Relaxed surfaces of La3BiS3 (R3c)

Miller indices refer to the conventional cell with roughly a = 12.7 Å, c = 7.8 Å. A slab's termination, or an adsorbate's site, needn't be the most stable one. Unless it was free, the lattice is the bulk crystal's, which may come from another functional.

A (10-10) slab (6 Bi, 18 La and 18 S atoms), relaxed in r2SCAN+rVV10 with the first 18 atoms held:
42
Lattice="8.0353 0 0 0 12.591 0 0 0 26.3345" pbc="T T F"
S 5.733 3.124 11.245
S 1.716 9.467 11.245
S 0.377 0.952 11.455
S 4.394 11.639 11.455
Bi 2.769 6.296 11.977
Bi 6.787 6.296 11.977
La 0.677 3.802 12.515
La 4.694 8.789 12.515
La 6.033 0.781 13.183
S 3.055 2.22 13.231
S 7.073 10.371 13.231
La 2.016 11.81 13.183
La 4.694 4.583 13.868
La 0.677 8.008 13.868
S 7.073 3.171 14.88
S 3.055 9.42 14.88
S 1.716 5.344 15.089
S 5.733 7.247 15.089
Bi 5.397 0.124 7.996
S 6.843 5.083 7.967
S 2.825 7.508 7.967
Bi 1.38 12.467 7.996
La 7.468 2.507 8.91
La 3.45 10.084 8.91
La 4.602 5.833 9.381
La 0.585 6.758 9.381
S 1.838 3.966 9.668
S 5.856 8.625 9.668
La 3.309 1.591 10.244
La 7.326 11 10.244
Bi 4.188 0.081 15.968
Bi 0.17 12.51 15.968
La 2.066 2.637 16.114
La 6.084 9.954 16.114
La 7.396 5.574 16.696
La 3.379 7.017 16.696
S 4.571 4.346 16.992
S 0.553 8.245 16.992
La 6.264 2.034 17.362
La 2.246 10.557 17.362
S 0.419 3.524 18.27
S 4.437 9.067 18.27

A (11-20) slab (4 Bi, 12 La and 12 S atoms), relaxed in r2SCAN+rVV10 with the first 12 atoms held:
28
Lattice="7.7472 0 0 2.7781 7.5398 0 0 0 30.0874" pbc="T T F"
La 3.218 5.244 12.677
S 7.387 0.534 12.848
La 7.271 3.751 13.609
S 2.233 2.433 14.116
La 4.612 0.449 14.39
S 9.043 5.633 15.02
S 5.169 5.633 15.067
La 0.739 0.449 15.698
S 6.107 2.433 15.972
La 3.397 3.751 16.479
S 3.514 0.534 17.24
La 7.091 5.244 17.41
S 7.694 6.235 7.97
S 7.902 1.572 8.987
La 6.737 4.116 9.22
La 8.712 7.432 10.101
S 8.893 4.44 11.076
La 1.839 1.63 11.171
Bi 4.883 2.687 11.56
Bi 6.064 6.399 11.722
Bi 9.937 6.399 18.365
Bi 1.009 2.687 18.528
La 5.712 1.63 18.916
S 5.02 4.44 19.011
La 4.839 7.432 19.986
La 2.863 4.116 20.868
S 4.028 1.572 21.101
S 3.82 6.235 22.117

A (10-10) slab (6 Bi, 18 La and 18 S atoms), relaxed in r2SCAN+rVV10 with the first 18 atoms held:
42
Lattice="8.0353 0 0 0 12.591 0 0 0 26.5441" pbc="T T F"
S 5.733 3.124 11.245
S 1.716 9.467 11.245
S 0.377 0.952 11.455
S 4.394 11.639 11.455
Bi 2.769 6.296 11.977
Bi 6.787 6.296 11.977
La 0.677 3.802 12.515
La 4.694 8.789 12.515
La 6.033 0.781 13.183
S 3.055 2.22 13.231
S 7.073 10.371 13.231
La 2.016 11.81 13.183
La 4.694 4.583 13.868
La 0.677 8.008 13.868
S 7.073 3.171 14.88
S 3.055 9.42 14.88
S 1.716 5.344 15.089
S 5.733 7.247 15.089
S 6.921 5.131 8.028
Bi 1.361 12.421 8.034
Bi 5.427 0.19 8.06
La 7.533 2.45 8.912
La 3.511 10.334 9.004
La 0.532 6.8 9.547
S 1.928 4.017 9.577
La 4.739 5.421 9.648
S 5.767 8.581 9.559
La 3.274 1.565 10.261
La 7.318 10.988 10.251
Bi 4.25 12.528 15.513
Bi 0.123 12.51 15.98
La 6.183 9.926 16.142
La 2.066 2.524 16.458
La 7.368 5.528 16.727
La 3.293 7.173 16.735
S 4.536 4.428 16.911
S 0.565 8.234 16.971
La 5.909 1.911 17.487
La 2.505 11.114 17.642
S 0.119 3.466 18.324
S 4.475 9.171 18.261
S 3.354 1.069 18.577

A (02-21) slab (6 Bi, 18 La and 18 S atoms), relaxed in r2SCAN+rVV10 with the first 16 atoms held:
42
Lattice="9.03 0 0 -0.2518 9.0265 0 0 0 29.1892" pbc="T T F"
S 7.29 6.05 12.346
Bi 1.391 7.429 12.332
La 1.011 4.32 12.967
La 7.909 0 13.166
S 1.607 1.533 13.71
S 7.449 2.865 13.676
La 4.483 2.033 14.104
Bi 3.774 5.111 14.587
S 5.066 8.279 14.602
La 6.871 5.578 15.223
La 2.1 7.829 15.422
S 8.254 8.209 15.932
S 0.644 5.059 15.966
La 0.225 2.17 16.36
Bi 6.158 2.793 16.843
S 3.027 1.414 16.858
Bi 4.315 2.266 7.795
La 5.207 8.622 8.703
La 3.129 4.781 9.005
S 2.598 7.565 9.141
S 5.869 5.829 9.288
Bi 8.311 0.676 9.65
La 8.71 6.649 9.828
S 0.534 3.937 10.093
La 2.355 1.203 10.57
La 6.545 3.245 10.642
S 5.192 0.595 11.472
S 3.747 3.761 11.543
La 4.519 6.768 11.958
La 5.496 8.779 17.496
La 3.399 4.428 17.714
S 6.076 6.035 17.958
S 2.723 7.218 18.347
La -0.079 6.159 18.651
S 0.861 3.41 18.946
La 2.427 1.075 19.607
Bi 8.446 0.034 19.654
La 6.842 2.789 20.046
S 5.008 0.354 20.359
S 4.217 3.938 20.394
La 5.356 6.545 20.594
S 7.691 5.277 21.1

A (01-12) slab (6 Bi, 18 La and 18 S atoms), relaxed in r2SCAN+rVV10 with the first 18 atoms held:
42
Lattice="7.7472 0 0 0 12.591 0 0 0 26.7845" pbc="T T F"
S 6.107 2.22 11.425
S 2.233 4.076 11.425
Bi 0.957 0 11.59
Bi 4.831 6.296 11.59
La 3.397 1.713 12.743
La 7.271 4.583 12.743
La 6.001 8.789 13.21
La 2.128 10.097 13.21
S 1.029 7.247 13.296
S 4.903 11.639 13.296
La 7.091 0.781 14.236
La 3.218 5.514 14.236
S 5.169 3.124 14.625
S 1.295 3.171 14.625
S 3.622 8.515 15.195
S 7.496 10.371 15.195
Bi 2.346 0 15.36
Bi 6.22 6.296 15.36
Bi 7.117 0.32 7.656
Bi 3.243 5.976 7.656
La 5.606 7.713 8.952
La 1.732 11.174 8.952
La 0.807 2.557 9.425
La 4.68 3.738 9.425
S 3.385 1.069 9.467
S 7.259 5.227 9.467
La 1.8 6.896 10.384
S 7.639 9.294 10.397
S 3.765 9.592 10.397
La 5.674 11.99 10.384
La 0.89 8.09 16.528
La 4.764 10.796 16.528
S 6.106 0.781 17.058
La 3.637 2.64 17.11
La 7.511 3.655 17.11
S 2.232 5.515 17.058
La 4.572 7.085 17.926
La 0.699 11.802 17.926
S 6.532 9.242 18.242
S 2.658 9.644 18.242
S 1.446 1.87 18.614
S 5.32 4.426 18.614
